Relaxed crystal structures

LaPdZn4Ga2 (P4/mmm), relaxed in r2SCAN:
{"group": "P4/mmm", "cell": {"a": 4.32, "c": 7.972}, "sites": [["La", "1a", 0, 0, 0], ["Zn", "4i", 0, 0.5, 0.3306], ["Pd", "1b", 0, 0, 0.5], ["Ga", "2h", 0.5, 0.5, 0.1544]]}

CaCuZn2Al4 (P4/mmm), relaxed in r2SCAN:
{"group": "P4/mmm", "cell": {"a": 4.12, "c": 8.359}, "sites": [["Ca", "1a", 0, 0, 0], ["Al", "4i", 0, 0.5, 0.3327], ["Cu", "1b", 0, 0, 0.5], ["Zn", "2h", 0.5, 0.5, 0.1448]]}

CaAuZn2Al4 (P4/mmm), relaxed in r2SCAN:
{"group": "P4/mmm", "cell": {"a": 4.194, "c": 8.551}, "sites": [["Ca", "1a", 0, 0, 0], ["Al", "4i", 0, 0.5, 0.3213], ["Au", "1b", 0, 0, 0.5], ["Zn", "2h", 0.5, 0.5, 0.1426]]}

LaPdZn4Ge2 (P4/mmm), relaxed in r2SCAN:
{"group": "P4/mmm", "cell": {"a": 4.276, "c": 8.114}, "sites": [["La", "1a", 0, 0, 0], ["Zn", "4i", 0, 0.5, 0.3326], ["Pd", "1b", 0, 0, 0.5], ["Ge", "2h", 0.5, 0.5, 0.1525]]}

LaPdZn4Si2 (P4/mmm), relaxed in r2SCAN:
{"group": "P4/mmm", "cell": {"a": 4.225, "c": 8.008}, "sites": [["La", "1a", 0, 0, 0], ["Zn", "4i", 0, 0.5, 0.3256], ["Pd", "1b", 0, 0, 0.5], ["Si", "2h", 0.5, 0.5, 0.1474]]}

CaPtZn4Si2 (P4/mmm), relaxed in r2SCAN:
{"group": "P4/mmm", "cell": {"a": 4.18, "c": 8.061}, "sites": [["Ca", "1a", 0, 0, 0], ["Zn", "4i", 0, 0.5, 0.3216], ["Pt", "1b", 0, 0, 0.5], ["Si", "2h", 0.5, 0.5, 0.1439]]}

LaCuZn4Si2 (P4/mmm), relaxed in r2SCAN:
{"group": "P4/mmm", "cell": {"a": 4.198, "c": 7.803}, "sites": [["La", "1a", 0, 0, 0], ["Zn", "4i", 0, 0.5, 0.3329], ["Cu", "1b", 0, 0, 0.5], ["Si", "2h", 0.5, 0.5, 0.1513]]}

LaNiZn4Ge2 (P4/mmm), relaxed in r2SCAN:
{"group": "P4/mmm", "cell": {"a": 4.199, "c": 8.018}, "sites": [["La", "1a", 0, 0, 0], ["Zn", "4i", 0, 0.5, 0.3412], ["Ni", "1b", 0, 0, 0.5], ["Ge", "2h", 0.5, 0.5, 0.1547]]}

LaAuZn4Si2 (P4/mmm), relaxed in r2SCAN:
{"group": "P4/mmm", "cell": {"a": 4.259, "c": 8.057}, "sites": [["La", "1a", 0, 0, 0], ["Zn", "4i", 0, 0.5, 0.3188], ["Au", "1b", 0, 0, 0.5], ["Si", "2h", 0.5, 0.5, 0.1465]]}
